Relaxed surfaces of Bi2Ge2S5 (P-3m1)

Miller indices refer to the conventional cell with roughly a = 4.0 Å, c = 16.5 Å. A slab's termination, or an adsorbate's site, needn't be the most stable one. Unless it was free, the lattice is the bulk crystal's, which may come from another functional.

A (0001) slab (2 Bi, 2 Ge and 5 S atoms), relaxed in RPBE with the first 5 atoms held:
9
Lattice="3.9148 0 0 -1.9574 3.3903 0 0 0 27.3207" pbc="T T F"
S 0 2.26 10.648
Ge 1.957 1.13 12.141
S 0 0 13.66
Ge 0 2.26 15.18
S 1.957 1.13 16.672
S 1.957 1.13 7.119
Bi 0 0 8.643
Bi 0 0 18.677
S 0 2.26 20.202

A (0001) slab with N added as an adsorbate (6 Bi, 6 Ge, 1 N and 15 S atoms), relaxed in RPBE with the first 21 atoms held:
28
Lattice="0 6.7806 0 -5.8722 3.3903 0 0 0 27.3207" pbc="T T F"
S -1.957 1.13 5.869
S -3.915 4.52 5.869
S 0 4.52 5.869
Bi 0 0 7.393
Bi -1.957 3.39 7.393
Bi -3.915 6.781 7.393
S -3.915 2.26 9.398
S 0 2.26 9.398
S -1.957 5.651 9.398
Ge -1.957 1.13 10.891
Ge -3.915 4.52 10.891
Ge 0 4.52 10.891
S 0 0 12.41
S -1.957 3.39 12.41
S -3.915 6.781 12.41
Ge -3.915 2.26 13.93
Ge 0 2.26 13.93
Ge -1.957 5.651 13.93
S -1.957 1.13 15.422
S -3.915 4.52 15.422
S 0 4.52 15.422
Bi -5.841 3.409 17.329
Bi -3.915 6.741 17.333
Bi -1.892 3.347 18.257
N -5.538 5.456 18.389
S -1.965 5.947 19.037
S -4.18 8.898 19.039
S -0.248 2.399 19.97

A (0001) slab with N added as an adsorbate (6 Bi, 6 Ge, 1 N and 15 S atoms, net moment 1 μB), relaxed in RPBE with the first 21 atoms held:
28
Lattice="0 6.7806 0 -5.8722 3.3903 0 0 0 27.3207" pbc="T T F"
S -1.957 1.13 5.869
S -3.915 4.52 5.869
S 0 4.52 5.869
Bi 0 0 7.393
Bi -1.957 3.39 7.393
Bi -3.915 6.781 7.393
S -3.915 2.26 9.398
S 0 2.26 9.398
S -1.957 5.651 9.398
Ge -1.957 1.13 10.891
Ge -3.915 4.52 10.891
Ge 0 4.52 10.891
S 0 0 12.41
S -1.957 3.39 12.41
S -3.915 6.781 12.41
Ge -3.915 2.26 13.93
Ge 0 2.26 13.93
Ge -1.957 5.651 13.93
S -1.957 1.13 15.422
S -3.915 4.52 15.422
S 0 4.52 15.422
Bi -1.914 3.45 17.287
Bi -3.952 6.842 17.278
Bi -5.869 3.497 18.052
S -2.073 5.571 18.955
S -3.797 8.958 18.955
S -0.001 2.878 19.538
N -5.863 4.713 19.933

A (0001) slab (6 Bi, 6 Ge and 15 S atoms), relaxed in RPBE with the first 21 atoms held:
27
Lattice="0 6.7806 0 -5.8722 3.3903 0 0 0 27.3207" pbc="T T F"
S -1.957 1.13 5.869
S -3.915 4.52 5.869
S 0 4.52 5.869
Bi 0 0 7.393
Bi -1.957 3.39 7.393
Bi -3.915 6.781 7.393
S -3.915 2.26 9.398
S 0 2.26 9.398
S -1.957 5.651 9.398
Ge -1.957 1.13 10.891
Ge -3.915 4.52 10.891
Ge 0 4.52 10.891
S 0 0 12.41
S -1.957 3.39 12.41
S -3.915 6.781 12.41
Ge -3.915 2.26 13.93
Ge 0 2.26 13.93
Ge -1.957 5.651 13.93
S -1.957 1.13 15.422
S -3.915 4.52 15.422
S 0 4.52 15.422
Bi -5.864 3.397 17.444
Bi -1.95 3.402 17.417
Bi -3.9 6.793 17.415
S -5.864 5.664 18.95
S -3.901 2.265 18.951
S -1.952 5.658 18.954

A (0001) slab (2 Bi, 2 Ge and 5 S atoms), relaxed in r2SCAN with the first 5 atoms held:
9
Lattice="3.9148 0 0 -1.9574 3.3903 0 0 0 27.2435" pbc="T T F"
S 1.957 1.13 5.925
Bi 0 0 7.408
S 0 2.26 9.352
Ge 1.957 1.13 10.861
S 0 0 12.372
Ge 0 2.26 13.918
S 1.957 1.13 15.417
Bi 0 0 17.363
S 0 2.26 18.846

A (0001) slab with CO added as an adsorbate (6 Bi, 1 C, 6 Ge, 1 O and 15 S atoms), relaxed in r2SCAN with the first 15 atoms held:
29
Lattice="0 6.7806 0 -5.8722 3.3903 0 0 0 27.2435" pbc="T T F"
S -1.957 1.13 5.925
S -3.915 4.52 5.925
S 0 4.52 5.925
Bi 0 0 7.408
Bi -1.957 3.39 7.408
Bi -3.915 6.781 7.408
S -3.915 2.26 9.352
S 0 2.26 9.352
S -1.957 5.651 9.352
Ge -1.957 1.13 10.861
Ge -3.915 4.52 10.861
Ge 0 4.52 10.861
S 0 0 12.372
S -1.957 3.39 12.372
S -3.915 6.781 12.372
Ge -0.004 2.262 13.916
Ge -1.963 5.651 13.922
Ge -3.919 9.042 13.92
S -3.915 4.518 15.428
S -0.002 4.518 15.428
S -1.96 7.908 15.428
Bi -1.958 3.387 17.371
Bi -3.92 6.777 17.372
Bi -0.003 6.78 17.371
S -0.003 2.254 18.858
S -1.96 5.648 18.856
S -3.917 9.038 18.856
C -0.013 5.158 22.009
O -0.003 6.256 22.262

A (0001) slab (6 Bi, 6 Ge and 15 S atoms), relaxed in r2SCAN with the first 15 atoms held:
27
Lattice="0 6.7806 0 -5.8722 3.3903 0 0 0 27.2435" pbc="T T F"
S -1.957 1.13 5.925
S -3.915 4.52 5.925
S 0 4.52 5.925
Bi 0 0 7.408
Bi -1.957 3.39 7.408
Bi -3.915 6.781 7.408
S -3.915 2.26 9.352
S 0 2.26 9.352
S -1.957 5.651 9.352
Ge -1.957 1.13 10.861
Ge -3.915 4.52 10.861
Ge 0 4.52 10.861
S 0 0 12.372
S -1.957 3.39 12.372
S -3.915 6.781 12.372
Ge -0.004 2.262 13.916
Ge -1.963 5.651 13.922
Ge -3.919 9.042 13.92
S -3.915 4.518 15.428
S -0.002 4.518 15.428
S -1.96 7.908 15.428
Bi -1.958 3.387 17.371
Bi -3.92 6.777 17.372
Bi -0.003 6.78 17.371
S -0.003 2.254 18.858
S -1.96 5.648 18.856
S -3.917 9.038 18.856

A (0001) slab (6 Bi, 6 Ge and 15 S atoms), relaxed in HSE06+D4 with the first 15 atoms held:
27
Lattice="0 6.7806 0 -5.8722 3.3903 0 0 0 27.2435" pbc="T T F"
S -1.957 1.13 5.925
S -3.915 4.52 5.925
S 0 4.52 5.925
Bi 0 0 7.408
Bi -1.957 3.39 7.408
Bi -3.915 6.781 7.408
S -3.915 2.26 9.352
S 0 2.26 9.352
S -1.957 5.651 9.352
Ge -1.957 1.13 10.861
Ge -3.915 4.52 10.861
Ge 0 4.52 10.861
S 0 0 12.372
S -1.957 3.39 12.372
S -3.915 6.781 12.372
Ge -3.915 2.26 13.981
Ge 0 2.26 13.981
Ge -1.957 5.651 13.981
S -1.957 1.13 15.522
S -3.915 4.52 15.522
S 0 4.52 15.522
Bi 0 0 17.421
Bi -1.957 3.39 17.421
Bi -3.915 6.781 17.421
S -3.915 2.26 18.87
S 0 2.26 18.87
S -1.957 5.651 18.87

A (0001) slab with H added as an adsorbate (6 Bi, 6 Ge, 1 H and 15 S atoms), relaxed in RPBE with the first 21 atoms held:
28
Lattice="0 6.7806 0 -5.8722 3.3903 0 0 0 27.3207" pbc="T T F"
S -1.957 1.13 5.869
S -3.915 4.52 5.869
S 0 4.52 5.869
Bi 0 0 7.393
Bi -1.957 3.39 7.393
Bi -3.915 6.781 7.393
S -3.915 2.26 9.398
S 0 2.26 9.398
S -1.957 5.651 9.398
Ge -1.957 1.13 10.891
Ge -3.915 4.52 10.891
Ge 0 4.52 10.891
S 0 0 12.41
S -1.957 3.39 12.41
S -3.915 6.781 12.41
Ge -3.915 2.26 13.93
Ge 0 2.26 13.93
Ge -1.957 5.651 13.93
S -1.957 1.13 15.422
S -3.915 4.52 15.422
S 0 4.52 15.422
Bi -4.079 6.684 17.263
Bi -0.079 0.081 17.594
Bi -1.928 3.281 17.589
S -2.122 5.587 18.897
S -4.051 8.926 18.897
S -0.537 1.948 19.696
H -1.561 1.354 20.371

A (0001) slab with H added as an adsorbate (6 Bi, 6 Ge, 1 H and 15 S atoms), relaxed in RPBE with the first 21 atoms held:
28
Lattice="0 6.7806 0 -5.8722 3.3903 0 0 0 27.3207" pbc="T T F"
S -1.957 1.13 5.869
S -3.915 4.52 5.869
S 0 4.52 5.869
Bi 0 0 7.393
Bi -1.957 3.39 7.393
Bi -3.915 6.781 7.393
S -3.915 2.26 9.398
S 0 2.26 9.398
S -1.957 5.651 9.398
Ge -1.957 1.13 10.891
Ge -3.915 4.52 10.891
Ge 0 4.52 10.891
S 0 0 12.41
S -1.957 3.39 12.41
S -3.915 6.781 12.41
Ge -3.915 2.26 13.93
Ge 0 2.26 13.93
Ge -1.957 5.651 13.93
S -1.957 1.13 15.422
S -3.915 4.52 15.422
S 0 4.52 15.422
Bi -1.956 3.391 17.375
Bi -3.913 6.782 17.375
Bi -0.007 6.776 18.848
S -3.49 2.015 19.101
S 0 2.751 19.1
S -2.391 5.4 19.108
H -5.867 3.393 20.662
